Relaxed point defects in SrGa4O7 (C2/c)

Each is one defect in a periodic cell, named by the atoms that it adds and removes. Nearby atoms may have rearranged, and its site needn't be the most stable one. Unless it was free, the lattice is the bulk crystal's, which may come from another functional.

One interstitial Cl atom (ClGa32O56Sr8, charge -1), loosely relaxed in r2SCAN:
97
Lattice="-1.5549 9.2149 5.4971 -1.5549 -9.2149 5.4971 11.9332 0 5.4912" pbc="T T T"
Sr -0.374 1.74 1.459
Ga 1.848 -0.792 1.623
O 3.622 -0.635 2.208
O 0.762 -0.366 3.041
O 0.88 2.455 3.509
O 5.638 0.316 4.046
Sr -1.122 -1.69 4.094
Ga 4.037 -0.571 4.057
Ga 7.231 -0.588 4.12
O -1.16 5.046 4.122
Ga 0.37 -5.163 4.193
Ga 0.38 4.064 4.162
Ga 1.13 0.874 4.374
O 3.766 -2.232 4.712
O 2.893 0.609 4.965
O 3.594 -5.034 5.205
O 10.516 -0.458 5.192
O 3.641 4.199 5.233
O 0.068 0.457 5.805
O 7.661 -0.585 5.948
O 0.76 -5.198 6.039
O 0.749 3.996 6.035
O -0.119 -2.358 6.279
O 6.62 2.249 6.268
O -0.165 6.858 6.314
Ga 2.524 -5.449 6.633
Ga 9.402 -0.853 6.59
Ga 2.52 3.775 6.626
O 4.879 -0.312 6.831
Ga 3.278 0.566 6.817
Sr -1.871 1.732 6.792
Ga -0.391 -4.016 6.946
Sr 4.758 -2.887 6.911
Ga 6.493 0.55 6.868
Ga -0.434 5.179 6.911
Sr 4.71 6.289 6.904
Ga 0.359 -0.812 7.122
Ga 6.946 3.816 7.147
Ga 6.875 -5.453 7.163
O 2.859 -7.02 7.482
O 9.756 -2.407 7.462
O 2.982 2.225 7.463
O 2.131 -0.626 7.723
O 8.596 -5.101 7.836
O 8.664 4.127 7.811
O 9.75 0.348 7.932
O 2.868 -4.204 7.964
O 2.816 5.02 7.965
O -0.736 -0.398 8.529
O 5.769 4.195 8.499
O 5.796 -4.952 8.575
O 6.993 0.477 8.664
O 0.011 -3.934 8.792
O -0.043 5.242 8.774
O -0.895 2.402 9.021
O 5.771 6.927 9.048
O 5.795 -2.198 9.062
Ga 1.78 -3.779 9.379
Ga 8.709 0.921 9.361
Ga 1.73 5.435 9.376
Sr 3.978 -6.324 9.602
Ga 9.093 -5.151 9.646
O 10.704 -4.286 9.621
Sr -2.635 -1.664 9.593
Ga 2.52 -0.544 9.59
Ga 5.735 -0.495 9.644
O 4.115 0.364 9.606
Sr 3.964 2.9 9.684
Ga 9.208 4.064 9.651
O 9.799 2.355 9.813
Ga 6.162 -3.753 9.925
Ga -0.448 0.85 9.866
Ga 6.188 5.359 9.881
O 2.244 -2.22 10.194
O 8.955 -6.847 10.253
O 1.325 0.636 10.457
O 7.963 5.218 10.48
O 7.903 -4.032 10.56
O 9.007 -0.327 10.725
Cl 7.146 2.342 10.936
O 5.043 -4.152 11.316
O -1.564 0.446 11.27
O 5.05 4.988 11.283
O 6.083 -0.528 11.504
Ga 7.854 -0.714 12.106
O 4.433 2.274 12.068
O 3.252 -0.399 12.317
Ga 1.694 0.56 12.325
O 9.907 4.269 12.3
Ga 8.28 5.118 12.348
O 9.942 -4.905 12.412
Ga 8.339 -4.01 12.4
Ga 4.825 0.547 12.388
O 8.243 -2.294 12.926
O 8.243 0.44 13.505
O 5.347 0.501 14.211
Ga 7.078 0.804 14.871

One interstitial Cl atom (ClGa32O56Sr8, charge +1), loosely relaxed in r2SCAN:
97
Lattice="-1.5549 9.2149 5.4971 -1.5549 -9.2149 5.4971 11.9332 0 5.4912" pbc="T T T"
Ga 1.713 -0.715 1.752
O 3.428 -0.405 2.364
O 0.561 -0.538 3.129
O 0.539 2.274 3.533
Ga 0.509 -5.183 4.143
O -1.085 -4.296 4.115
O 5.528 0.326 4.091
Ga 0.515 3.973 4.116
Ga 7.111 -0.574 4.227
Ga 3.919 -0.528 4.183
O -1.039 4.934 4.153
Ga 0.901 0.744 4.443
O 3.833 -2.252 4.687
O 2.652 0.526 5.07
O 10.319 -0.395 5.239
O 3.889 4.208 5.205
Cl 1.821 6.895 5.506
O -0.218 0.407 5.846
O 0.988 -5.16 5.957
O 0.972 3.957 5.96
O 7.468 -0.678 6.079
O -0.178 -2.381 6.337
O 6.691 2.185 6.292
O 0.034 6.813 6.364
Ga 2.742 -5.387 6.57
Ga 2.74 3.788 6.585
Ga 9.248 -0.848 6.656
O -1.871 -4.954 6.849
Sr 4.983 -2.887 6.792
O 4.736 -0.331 6.824
O -1.869 4.278 6.85
Ga -0.262 -4.098 6.862
Ga 3.129 0.537 6.89
Sr 11.364 1.729 6.879
Ga -0.232 5.025 6.892
Sr 4.952 6.288 6.856
Ga 6.329 0.553 6.959
Ga 7.115 -5.48 7.083
Ga 7.138 3.759 7.087
Ga 0.146 -0.814 7.194
O 9.758 -2.406 7.444
O 3.089 -6.913 7.488
O 3.131 2.247 7.451
O 8.894 -5.274 7.65
O 8.911 3.959 7.668
O 1.886 -0.494 7.836
O 3.092 -4.116 7.897
O 3.066 5.024 7.93
O 9.549 0.393 7.991
O 6.044 -5.013 8.49
O 6.037 4.228 8.471
O -0.985 -0.449 8.589
O 0.229 -4.248 8.668
O 0.203 5.079 8.707
O 6.69 0.651 8.815
O 5.835 -2.215 9.029
O 5.855 7.004 9.032
O -1.039 2.332 9.061
Ga 1.942 -3.92 9.274
Ga 1.946 5.395 9.333
Ga 8.468 0.855 9.392
Ga 9.251 -5.176 9.509
Ga 9.284 4.061 9.525
Sr 4.225 -6.341 9.6
O 3.977 0.31 9.605
Sr 4.197 2.895 9.583
Sr 10.597 -1.758 9.705
Ga 5.573 -0.57 9.707
Ga 2.337 -0.432 9.662
Ga 6.342 -3.771 9.825
Ga 6.357 5.443 9.828
Ga -0.651 0.787 9.93
O 8.884 -6.806 10.18
O 2.056 -2.232 10.15
O 8.936 2.422 10.191
O 8.124 -3.934 10.392
O 8.138 5.284 10.4
O 1.111 0.63 10.567
O 8.751 -0.384 10.738
O 2.316 4.169 10.673
O 5.262 -4.223 11.235
O 5.281 4.973 11.231
O -1.791 0.377 11.323
O 5.899 -0.686 11.569
O 5.076 2.171 11.788
Ga 7.678 -0.852 12.143
Ga 8.482 -4.049 12.248
O 3.135 -0.348 12.259
Ga 8.465 5.163 12.264
Ga 4.743 0.526 12.441
Ga 1.575 0.6 12.417
Sr 9.84 1.698 12.401
O 8.178 -2.413 12.939
O 7.994 0.365 13.498
O 5.12 0.628 14.296
Ga 6.894 0.834 14.88
Sr 9.067 -1.72 15.134
